Relaxed structures from a DFT study of F on C's site next to P on C's site in SiC (P63mc)

They can include metastable forms and reference structures, such as a clean host or a free molecule. Learned potentials proposed many of the starting structures, and made any amorphous part.

A periodic cell (C198FPSi200, charge +2), relaxed in r2SCAN:
400
Lattice="15.3894 0 0 -7.6947 13.3276 0 0 0 20.1543" pbc="T T T"
C 6.124 10.676 1.848
C 3.082 0.008 1.869
C 6.15 0 1.889
C 9.225 0.003 1.887
C 12.298 0.007 1.88
C 15.371 0.015 1.864
C 1.537 2.666 1.887
C 4.613 2.664 1.89
C 7.69 2.666 1.887
C 10.766 2.669 1.886
C 13.842 2.673 1.883
C -3.082 5.336 1.887
C -0.001 5.331 1.887
C 3.076 5.33 1.888
C 6.151 5.324 1.877
C 9.232 5.326 1.874
C -4.612 8.005 1.879
C -1.539 7.998 1.888
C 1.536 7.997 1.886
C 4.605 7.999 1.872
C 7.689 7.989 1.865
C -6.164 10.675 1.87
C -3.084 10.663 1.892
C -0.008 10.663 1.889
C 3.064 10.667 1.881
Si 7.654 9.785 2.41
Si -0.01 1.792 2.504
Si 3.075 1.777 2.516
Si 6.152 1.777 2.517
Si 9.228 1.779 2.515
Si 12.304 1.784 2.51
Si -1.542 4.449 2.513
Si 1.538 4.442 2.516
Si 4.612 4.438 2.515
Si 7.692 4.441 2.509
Si 10.772 4.443 2.512
Si -3.073 7.11 2.514
Si 0.001 7.106 2.513
Si 3.071 7.106 2.511
Si 6.132 7.096 2.474
Si 9.251 7.098 2.472
Si -4.619 9.777 2.491
Si -1.541 9.772 2.517
Si 1.529 9.773 2.512
Si 4.596 9.775 2.493
Si -3.081 12.442 2.513
Si -0.006 12.44 2.517
Si 3.066 12.443 2.511
Si -6.165 12.482 2.451
Si 6.139 12.452 2.49
C 7.633 9.8 4.291
C -6.18 12.488 4.343
C -0.012 1.794 4.403
C 3.073 1.759 4.422
C 6.153 1.773 4.416
C 9.229 1.78 4.414
C 12.304 1.787 4.408
C 1.543 4.437 4.416
C 4.618 4.436 4.417
C 7.695 4.444 4.411
C 10.772 4.448 4.412
C -1.542 4.453 4.411
C -3.078 7.12 4.414
C 0.005 7.103 4.41
C 3.079 7.105 4.412
C 6.136 7.101 4.378
C 9.26 7.102 4.369
C -4.656 9.798 4.449
C -1.55 9.769 4.416
C 1.527 9.77 4.41
C 4.591 9.775 4.397
C -3.085 12.434 4.415
C -0.008 12.437 4.416
C 3.066 12.442 4.411
C 6.135 12.452 4.396
Si 9.156 10.712 4.701
Si 7.698 8.007 4.769
Si 9.222 0.003 5.037
Si 12.288 0.016 5.029
Si 15.356 0.033 5.005
Si 1.538 2.66 5.037
Si 4.612 2.653 5.037
Si 7.691 2.663 5.036
Si 10.767 2.67 5.034
Si 13.839 2.681 5.03
Si -3.078 5.337 5.038
Si 0.005 5.327 5.036
Si 3.08 5.326 5.038
Si 6.158 5.322 5.029
Si 9.235 5.324 5.028
Si -4.61 7.998 5.045
Si -1.525 7.991 5.035
Si 1.539 7.993 5.033
Si 4.606 8.002 5.024
Si -0.005 10.661 5.038
Si 3.053 10.667 5.03
Si 6.099 10.682 4.993
Si -4.624 13.305 5.036
Si -1.542 13.325 5.039
Si -3.07 10.67 5.05
F 8.628 10.997 6.415
C 9.221 0.004 6.928
C 12.282 0.029 6.922
C 15.341 0.052 6.912
C 1.543 2.639 6.928
C 4.6 2.628 6.928
C -1.547 2.686 6.922
C 7.692 2.664 6.929
C 10.773 2.667 6.925
C -3.065 5.328 6.929
C 0.017 5.314 6.926
C 3.088 5.321 6.929
C 6.152 5.318 6.928
C 9.265 5.309 6.928
C -4.504 7.973 6.937
C -1.477 7.969 6.924
C 1.547 7.985 6.924
C 4.592 8 6.924
P 7.831 8.152 6.93
C -2.999 10.627 6.936
C 0.015 10.653 6.928
C 3.05 10.664 6.923
C 6.052 10.721 6.908
C -4.667 13.205 6.937
C -1.545 13.315 6.93
Si 4.598 0.838 7.567
Si 1.532 0.863 7.569
Si 7.686 0.887 7.563
Si 10.751 0.903 7.561
Si 13.807 0.937 7.561
Si 0.007 3.544 7.561
Si 3.076 3.539 7.561
Si 6.142 3.522 7.564
Si 9.245 3.533 7.563
Si 12.309 3.56 7.562
Si 7.722 6.058 7.633
Si -1.514 6.2 7.563
Si 1.548 6.209 7.561
Si 4.616 6.216 7.571
Si 10.802 6.207 7.581
Si -2.968 8.851 7.565
Si 0.029 8.877 7.564
Si 3.05 8.886 7.562
Si 5.974 9.007 7.639
Si -1.501 11.546 7.57
Si 1.527 11.556 7.562
Si 4.533 11.6 7.561
Si 7.445 11.698 7.575
Si 9.666 9.108 7.748
Si -4.512 11.413 7.677
C 7.711 11.539 9.409
C 1.546 0.878 9.458
C 4.617 0.879 9.458
C 7.693 0.888 9.456
C 10.769 0.892 9.455
C 13.848 0.89 9.453
C 0.005 3.547 9.454
C 3.081 3.548 9.455
C 6.154 3.549 9.456
C 9.236 3.552 9.457
C 12.314 3.552 9.456
C -1.528 6.212 9.458
C 1.546 6.215 9.455
C 4.623 6.22 9.462
C 7.703 6.2 9.491
C 10.783 6.216 9.472
C -3.053 8.878 9.465
C 0.013 8.881 9.458
C 3.08 8.886 9.456
C 6.14 8.899 9.492
C -1.523 11.546 9.463
C -4.578 11.55 9.532
C 1.542 11.552 9.456
C 4.611 11.56 9.454
C 9.287 8.886 9.552
Si 0.006 0.015 10.08
Si 3.091 0.007 10.107
Si 9.232 0.001 10.083
Si 12.304 0.01 10.087
Si -1.536 2.669 10.084
Si 1.543 2.663 10.083
Si 4.617 2.659 10.083
Si 7.696 2.662 10.084
Si 10.775 2.665 10.086
Si -3.064 5.324 10.09
Si 0.009 5.324 10.083
Si 3.08 5.325 10.084
Si 6.149 5.319 10.101
Si 9.252 5.319 10.106
Si -4.571 7.977 10.136
Si -1.516 7.985 10.092
Si 1.544 7.99 10.087
Si 4.602 7.99 10.105
Si 7.706 7.994 10.09
Si -6.128 10.671 10.126
Si -3.04 10.65 10.119
Si 0.012 10.657 10.089
Si 3.073 10.663 10.087
Si 6.143 10.671 10.099
Si -1.534 13.324 10.087
C 3.081 0.003 11.984
C 9.234 0 11.968
C 12.311 0.002 11.969
C -1.536 2.664 11.968
C 1.543 2.662 11.968
C 4.619 2.663 11.968
C 7.697 2.665 11.969
C 10.775 2.666 11.97
C -3.07 5.328 11.975
C 0.006 5.327 11.969
C 3.082 5.328 11.969
C 6.157 5.328 11.978
C 9.241 5.328 11.982
C -4.597 7.99 12.001
C -1.528 7.991 11.977
C 1.545 7.993 11.971
C 4.617 7.995 11.979
C 7.698 7.997 11.97
C -6.158 10.673 11.991
C -3.064 10.655 11.992
C 0.006 10.659 11.973
C 3.08 10.662 11.969
C 6.161 10.671 11.971
C -7.694 13.323 11.962
C -1.536 13.326 11.971
Si 0.002 1.779 12.598
Si 3.081 1.779 12.608
Si 6.158 1.775 12.603
Si 9.236 1.777 12.602
Si 12.313 1.779 12.602
Si -1.532 4.44 12.604
Si 1.543 4.44 12.602
Si 4.617 4.438 12.605
Si 7.698 4.439 12.607
Si 10.781 4.44 12.609
Si -3.061 7.1 12.62
Si 0.009 7.102 12.606
Si 3.078 7.103 12.607
Si 6.157 7.105 12.606
Si 9.241 7.105 12.611
Si -4.608 9.773 12.616
Si -1.526 9.767 12.615
Si 1.543 9.77 12.604
Si 4.616 9.775 12.603
Si 7.695 9.775 12.61
Si -6.153 12.448 12.615
Si -3.072 12.439 12.611
Si 0.003 12.437 12.603
Si 3.077 12.441 12.601
Si 6.154 12.446 12.604
C 0.001 1.777 14.491
C 3.079 1.779 14.497
C 6.157 1.776 14.495
C 9.235 1.777 14.494
C 12.312 1.779 14.493
C -1.535 4.442 14.496
C 1.541 4.441 14.494
C 4.617 4.441 14.495
C 7.697 4.442 14.497
C 10.777 4.443 14.498
C -3.071 7.106 14.506
C 0.004 7.106 14.497
C 3.079 7.106 14.497
C 6.158 7.107 14.495
C 9.235 7.108 14.499
C -4.615 9.775 14.502
C -1.534 9.77 14.503
C 1.541 9.772 14.495
C 4.618 9.775 14.492
C 7.694 9.774 14.497
C -6.156 12.443 14.501
C -3.076 12.439 14.5
C 0.001 12.438 14.495
C 3.078 12.44 14.492
C 6.156 12.442 14.493
Si -0.001 0.004 15.118
Si 3.08 0.003 15.12
Si 6.158 0 15.119
Si 9.234 0.001 15.117
Si 12.31 0.003 15.114
Si -1.538 2.666 15.116
Si 1.54 2.666 15.117
Si 4.618 2.666 15.119
Si 7.696 2.664 15.118
Si 10.773 2.665 15.118
Si -3.073 5.329 15.123
Si 0.003 5.33 15.119
Si 3.078 5.329 15.119
Si 6.156 5.329 15.117
Si 9.236 5.329 15.119
Si -4.613 7.995 15.12
Si -1.533 7.994 15.125
Si 1.541 7.995 15.119
Si 4.617 7.996 15.115
Si 7.695 7.996 15.118
Si -6.156 10.664 15.119
Si -3.073 10.662 15.121
Si 0.003 10.662 15.121
Si 3.077 10.663 15.115
Si 6.155 10.664 15.116
C -0.003 0.004 17.003
C 3.078 0.002 17.006
C 6.156 0 17.006
C 9.232 0.001 17.004
C 12.308 0.003 17
C -1.54 2.668 17.003
C 1.538 2.667 17.004
C 4.616 2.666 17.005
C 7.694 2.665 17.005
C 10.772 2.666 17.004
C -3.077 5.331 17.009
C 0 5.331 17.007
C 3.077 5.331 17.005
C 6.154 5.33 17.003
C 9.234 5.331 17.005
C -4.616 7.997 17.006
C -1.537 7.996 17.01
C 1.538 7.996 17.006
C 4.615 7.997 17.002
C 7.694 7.997 17.003
C -6.157 10.664 17.004
C -3.077 10.663 17.006
C -0.001 10.663 17.008
C 3.074 10.663 17.001
C 6.152 10.665 17.001
Si 1.538 0.892 17.63
Si 4.618 0.891 17.632
Si 7.693 0.889 17.634
Si 10.769 0.891 17.631
Si 13.845 0.892 17.628
Si -0.001 3.555 17.634
Si 3.077 3.554 17.633
Si 6.155 3.553 17.632
Si 9.232 3.553 17.631
Si 12.31 3.555 17.634
Si -1.538 6.219 17.637
Si 1.538 6.22 17.635
Si 4.615 6.219 17.63
Si 7.693 6.217 17.627
Si 10.773 6.22 17.632
Si -3.075 8.886 17.633
Si 0.001 8.886 17.636
Si 3.075 8.887 17.629
Si 6.152 8.886 17.624
Si 9.233 8.886 17.627
Si -4.616 11.553 17.628
Si -1.539 11.552 17.635
Si 1.536 11.553 17.633
Si 4.61 11.555 17.624
Si 7.692 11.554 17.625
C 1.536 0.891 19.525
C 4.618 0.892 19.526
C 7.691 0.89 19.53
C 10.765 0.892 19.527
C 13.841 0.894 19.522
C -0.003 3.555 19.53
C 3.076 3.554 19.53
C 6.153 3.552 19.527
C 9.23 3.553 19.526
C 12.307 3.557 19.529
C -1.54 6.221 19.532
C 1.538 6.22 19.531
C 4.614 6.22 19.526
C 7.692 6.216 19.52
C 10.77 6.222 19.529
C -3.077 8.888 19.528
C -0.002 8.887 19.532
C 3.073 8.888 19.524
C 6.15 8.887 19.519
C 9.232 8.887 19.524
C -4.617 11.554 19.524
C -1.543 11.552 19.533
C 1.532 11.554 19.529
C 4.603 11.558 19.515
C 7.688 11.555 19.52
Si 3.08 0.007 20.135
Si 9.228 0.002 20.149
Si 12.302 0.006 20.141
Si 15.379 0.01 20.129
Si 1.537 2.668 20.148
Si 4.614 2.666 20.15
Si 7.691 2.665 20.149
Si 10.768 2.668 20.148
Si 13.845 2.671 20.146
Si -3.079 5.333 20.149
Si 3.075 5.331 20.149
Si 6.151 5.327 20.139
Si 9.231 5.327 20.138
Si -4.614 8.001 20.137
Si -1.538 7.997 20.15
Si 1.536 7.997 20.148
Si 4.609 7.998 20.135
Si 7.69 7.991 20.124
Si -6.157 10.668 20.123
Si -3.08 10.663 20.146
Si 3.069 10.666 20.142
Si 6.138 10.671 20.118
Si 6.153 0.002 20.15
Si -0.001 5.331 20.151
Si -0.004 10.663 20.151

A periodic cell (C198FPSi200, charge +1, net moment 1 μB), relaxed in r2SCAN:
400
Lattice="15.3894 0 0 -7.6947 13.3276 0 0 0 20.1543" pbc="T T T"
Si 0.001 5.329 -0.001
C 3.094 0.01 1.849
C 15.372 0.014 1.848
C 7.693 7.978 1.845
C 6.126 10.676 1.832
C 6.157 -0.001 1.884
C 9.231 0 1.887
C 12.305 0.004 1.88
C -1.542 2.668 1.886
C 1.54 2.662 1.888
C 4.618 2.663 1.888
C 7.695 2.663 1.886
C 10.771 2.665 1.886
C -3.076 5.33 1.885
C 0.003 5.328 1.889
C 3.08 5.328 1.889
C 6.155 5.32 1.875
C 9.236 5.321 1.869
C -4.605 7.991 1.854
C -1.534 7.995 1.884
C 1.541 7.995 1.887
C 4.61 7.998 1.873
C -6.154 10.67 1.854
C -3.067 10.664 1.866
C 0.001 10.662 1.886
C 3.072 10.664 1.883
Si 7.651 9.774 2.383
Si -6.157 12.491 2.423
Si -0.004 1.782 2.511
Si 3.081 1.774 2.515
Si 6.157 1.774 2.517
Si 9.233 1.776 2.516
Si 12.31 1.779 2.514
Si -1.538 4.443 2.517
Si 1.541 4.438 2.52
Si 4.617 4.436 2.517
Si 7.696 4.439 2.508
Si 10.776 4.439 2.512
Si -3.069 7.105 2.51
Si 0.004 7.104 2.515
Si 3.076 7.104 2.515
Si 6.138 7.094 2.473
Si 9.255 7.095 2.463
Si -4.591 9.761 2.455
Si -1.533 9.77 2.512
Si 1.537 9.772 2.515
Si 4.607 9.775 2.5
Si -3.076 12.439 2.503
Si 0 12.438 2.517
Si 3.074 12.44 2.514
Si 6.149 12.445 2.491
C 7.64 9.785 4.236
C -6.163 12.493 4.285
C -0.004 1.774 4.413
C 3.079 1.755 4.42
C 6.157 1.771 4.414
C 9.234 1.777 4.414
C 12.311 1.779 4.41
C -1.537 4.443 4.414
C 1.546 4.431 4.418
C 4.622 4.434 4.417
C 7.699 4.442 4.409
C 10.776 4.443 4.411
C -3.074 7.113 4.409
C 0.008 7.1 4.411
C 3.084 7.103 4.414
C 6.143 7.098 4.376
C 9.264 7.098 4.358
C -4.614 9.776 4.362
C -1.539 9.768 4.41
C 1.538 9.769 4.412
C 4.612 9.776 4.406
C -3.079 12.432 4.403
C -0.001 12.435 4.414
C 3.075 12.439 4.412
C 6.149 12.443 4.395
Si 9.198 10.691 4.574
Si 7.706 8.013 4.766
Si 9.23 0 5.038
Si 12.304 0.006 5.033
Si 4.615 2.649 5.038
Si -1.54 2.667 5.037
Si 1.542 2.65 5.042
Si 7.695 2.66 5.036
Si 10.773 2.665 5.035
Si -3.074 5.333 5.038
Si 0.007 5.323 5.038
Si 3.083 5.323 5.04
Si 6.162 5.322 5.029
Si 9.239 5.325 5.025
Si -4.608 8.006 5.029
Si -1.526 7.99 5.034
Si 1.542 7.992 5.035
Si 4.615 8.002 5.029
Si -3.072 10.666 5.033
Si 0.001 10.659 5.038
Si 3.07 10.664 5.036
Si 6.141 10.676 5.009
Si -4.625 13.294 5.029
Si -1.54 13.322 5.036
Si 7.687 13.324 5.018
F 8.939 10.828 6.167
C 9.228 0.001 6.928
C 12.296 0.02 6.924
C 1.545 2.632 6.932
C 4.601 2.625 6.928
C -1.538 2.668 6.927
C 7.695 2.662 6.927
C 10.778 2.662 6.925
C -3.068 5.33 6.929
C 0.015 5.313 6.928
C 3.087 5.319 6.931
C 6.153 5.316 6.928
C 9.264 5.307 6.924
C -4.536 7.999 6.925
C -1.49 7.975 6.923
C 1.545 7.986 6.925
C 4.593 7.998 6.929
P 7.84 8.158 6.932
C -3.021 10.639 6.921
C 0.015 10.654 6.928
C 3.067 10.663 6.928
C 6.108 10.715 6.924
C -4.665 13.198 6.936
C -1.543 13.316 6.927
C 7.679 13.32 6.926
Si 1.535 0.844 7.571
Si 4.589 0.829 7.561
Si 7.687 0.884 7.559
Si 10.764 0.896 7.56
Si 13.84 0.898 7.561
Si 0.009 3.538 7.56
Si 3.075 3.535 7.561
Si 6.142 3.521 7.562
Si 9.248 3.533 7.559
Si 12.315 3.555 7.561
Si 7.723 6.068 7.626
Si -1.519 6.205 7.56
Si 1.546 6.209 7.56
Si 4.616 6.217 7.571
Si 10.792 6.227 7.57
Si -2.995 8.865 7.555
Si 0.021 8.878 7.561
Si 3.053 8.886 7.562
Si 5.986 9.006 7.642
Si -1.516 11.545 7.559
Si 1.535 11.553 7.561
Si 4.578 11.59 7.561
Si -4.572 11.387 7.692
Si 7.553 11.623 7.71
Si 9.642 9.188 7.767
C 1.533 0.877 9.469
C 4.61 0.88 9.456
C 7.69 0.889 9.454
C 10.767 0.893 9.455
C 13.843 0.898 9.459
C 3.077 3.549 9.456
C 0.002 3.55 9.456
C 6.152 3.551 9.455
C 9.234 3.556 9.455
C 12.31 3.559 9.456
C -1.533 6.217 9.456
C 1.543 6.217 9.455
C 4.62 6.223 9.463
C 7.698 6.207 9.488
C 10.775 6.229 9.466
C -3.064 8.885 9.461
C 0.006 8.883 9.456
C 3.074 8.886 9.458
C 6.133 8.911 9.503
C -1.536 11.547 9.458
C 1.535 11.553 9.456
C 4.601 11.56 9.461
C 9.268 8.907 9.567
C -4.6 11.559 9.55
C 7.65 11.576 9.564
Si -0.017 0.029 10.127
Si 3.079 0.009 10.112
Si 9.23 0.002 10.08
Si 12.305 0.009 10.086
Si -1.541 2.673 10.083
Si 1.538 2.661 10.083
Si 4.613 2.659 10.079
Si 7.694 2.664 10.08
Si 10.773 2.667 10.082
Si -3.072 5.333 10.083
Si 0.004 5.327 10.081
Si 3.077 5.326 10.082
Si 6.148 5.322 10.097
Si 9.247 5.326 10.1
Si -4.588 7.994 10.13
Si -1.527 7.992 10.086
Si 1.539 7.993 10.084
Si 4.6 7.995 10.106
Si 7.698 8.006 10.092
Si -3.059 10.657 10.116
Si 0.002 10.66 10.083
Si 3.067 10.665 10.085
Si 6.119 10.684 10.145
Si -1.541 13.324 10.081
Si -6.161 10.691 10.159
C -0.003 0.016 12.002
C 3.076 0.009 11.993
C 6.155 0 11.969
C 9.232 0.001 11.967
C 12.309 0.004 11.973
C -1.54 2.67 11.971
C 1.539 2.667 11.972
C 4.616 2.665 11.968
C 7.694 2.667 11.967
C 10.772 2.668 11.969
C -3.075 5.333 11.971
C 0.002 5.33 11.969
C 3.078 5.33 11.969
C 6.154 5.33 11.977
C 9.238 5.332 11.979
C -4.603 7.995 12.002
C -1.533 7.995 11.974
C 1.54 7.995 11.971
C 4.611 7.995 11.984
C 7.692 8 11.977
C -6.161 10.676 12.023
C -3.07 10.658 11.994
C 0 10.661 11.97
C 3.074 10.662 11.972
C 6.141 10.665 12.011
Si -0.001 1.79 12.615
Si 3.078 1.783 12.61
Si 6.155 1.777 12.598
Si 9.233 1.778 12.598
Si 12.311 1.782 12.601
Si -1.537 4.445 12.601
Si 1.539 4.443 12.601
Si 4.614 4.44 12.602
Si 7.695 4.441 12.603
Si 10.778 4.443 12.604
Si -3.067 7.105 12.616
Si 0.003 7.106 12.602
Si 3.074 7.104 12.606
Si 6.153 7.107 12.607
Si 9.236 7.109 12.609
Si -4.613 9.777 12.623
Si -1.532 9.77 12.611
Si 1.537 9.772 12.602
Si 4.605 9.772 12.619
Si 7.688 9.776 12.624
Si -3.077 12.442 12.61
Si -0.001 12.439 12.599
Si 3.074 12.441 12.601
Si 6.15 12.449 12.619
Si -6.158 12.455 12.63
C -0.001 1.786 14.504
C 3.077 1.783 14.5
C 6.155 1.778 14.492
C 9.234 1.778 14.492
C 12.311 1.78 14.494
C -1.538 4.445 14.495
C 1.539 4.444 14.495
C 4.615 4.443 14.494
C 7.695 4.443 14.494
C 10.775 4.444 14.496
C -3.072 7.107 14.504
C 0.002 7.107 14.495
C 3.075 7.106 14.497
C 6.154 7.108 14.497
C 9.233 7.109 14.498
C -4.615 9.775 14.508
C -1.535 9.771 14.501
C 1.537 9.772 14.494
C 4.61 9.772 14.505
C 7.691 9.773 14.508
C -6.157 12.447 14.513
C -3.077 12.441 14.5
C 0 12.439 14.493
C 3.076 12.44 14.493
C 6.153 12.444 14.505
Si -0.003 0.008 15.123
Si 3.08 0.006 15.122
Si 6.157 0.001 15.116
Si 9.232 0.001 15.115
Si 12.307 0.004 15.117
Si -1.54 2.671 15.119
Si 1.539 2.671 15.121
Si 4.617 2.668 15.117
Si 7.694 2.665 15.115
Si 10.772 2.667 15.116
Si -3.075 5.33 15.12
Si 0.001 5.331 15.118
Si 3.077 5.33 15.118
Si 6.154 5.33 15.115
Si 9.235 5.33 15.115
Si -4.614 7.996 15.119
Si -1.534 7.995 15.122
Si 1.538 7.996 15.118
Si 4.613 7.994 15.119
Si 7.693 7.995 15.119
Si -6.157 10.665 15.122
Si -3.074 10.663 15.12
Si 0.001 10.662 15.118
Si 3.072 10.663 15.118
Si 6.15 10.664 15.121
C -0.003 0.005 17.006
C 3.08 0.004 17.006
C 6.158 0.001 17.002
C 9.232 0.001 17.003
C 12.306 0.004 17.001
C -1.541 2.67 17.005
C 1.539 2.669 17.007
C 4.617 2.667 17.003
C 7.694 2.665 17.002
C 10.772 2.666 17.003
C -3.076 5.33 17.006
C 0.001 5.331 17.006
C 3.077 5.33 17.006
C 6.154 5.329 17.001
C 9.234 5.329 17
C -4.615 7.995 17.004
C -1.536 7.995 17.007
C 1.538 7.996 17.006
C 4.614 7.995 17.004
C 7.693 7.994 17.003
C -6.156 10.664 17.004
C -3.074 10.663 17.004
C 0.001 10.662 17.005
C 3.073 10.663 17.003
C 6.151 10.664 17.004
Si 1.539 0.893 17.629
Si 4.622 0.892 17.629
Si 7.695 0.889 17.632
Si 10.769 0.891 17.632
Si 13.844 0.893 17.628
Si -0.001 3.555 17.636
Si 3.079 3.554 17.635
Si 6.156 3.552 17.631
Si 9.233 3.552 17.629
Si 12.31 3.555 17.635
Si -1.537 6.219 17.635
Si 1.539 6.219 17.635
Si 4.615 6.218 17.632
Si 7.694 6.214 17.624
Si 10.774 6.216 17.628
Si -3.074 8.885 17.628
Si 0.001 8.886 17.635
Si 3.075 8.886 17.631
Si 6.152 8.884 17.624
Si 9.234 8.884 17.623
Si -4.613 11.553 17.624
Si -1.536 11.553 17.63
Si 1.537 11.553 17.634
Si 4.609 11.556 17.624
Si 7.692 11.554 17.624
C 1.539 0.891 19.521
C 4.625 0.893 19.519
C 7.695 0.889 19.528
C 10.768 0.891 19.527
C 13.841 0.894 19.518
C 9.233 3.55 19.524
C 0 3.553 19.531
C 3.079 3.553 19.531
C 6.156 3.55 19.526
C 12.31 3.554 19.53
C -1.537 6.218 19.531
C 1.54 6.219 19.531
C 4.616 6.218 19.527
C 7.694 6.21 19.514
C 10.774 6.215 19.521
C -3.072 8.885 19.52
C 0.002 8.885 19.53
C 3.075 8.887 19.525
C 6.152 8.884 19.515
C 9.235 8.883 19.515
C -4.611 11.553 19.515
C -1.534 11.553 19.524
C 1.536 11.553 19.529
C 4.604 11.558 19.512
C 7.691 11.554 19.514
Si 3.088 0.007 20.125
Si 6.158 0.001 20.147
Si 12.305 0.004 20.143
Si 15.379 0.009 20.123
Si -1.541 2.668 20.149
Si 4.618 2.665 20.15
Si 7.695 2.664 20.149
Si 10.771 2.665 20.149
Si -3.077 5.33 20.148
Si 6.155 5.324 20.139
Si 9.234 5.323 20.135
Si -4.61 7.993 20.124
Si -1.535 7.995 20.148
Si 4.612 7.997 20.138
Si 7.693 7.985 20.114
Si -6.152 10.666 20.115
Si -3.07 10.664 20.133
Si 0.001 10.662 20.15
Si 3.073 10.664 20.145
Si 6.139 10.67 20.111
Si 9.232 0.001 20.151
Si 1.539 2.665 20.15
Si 3.078 5.329 20.152
Si 1.539 7.996 20.151
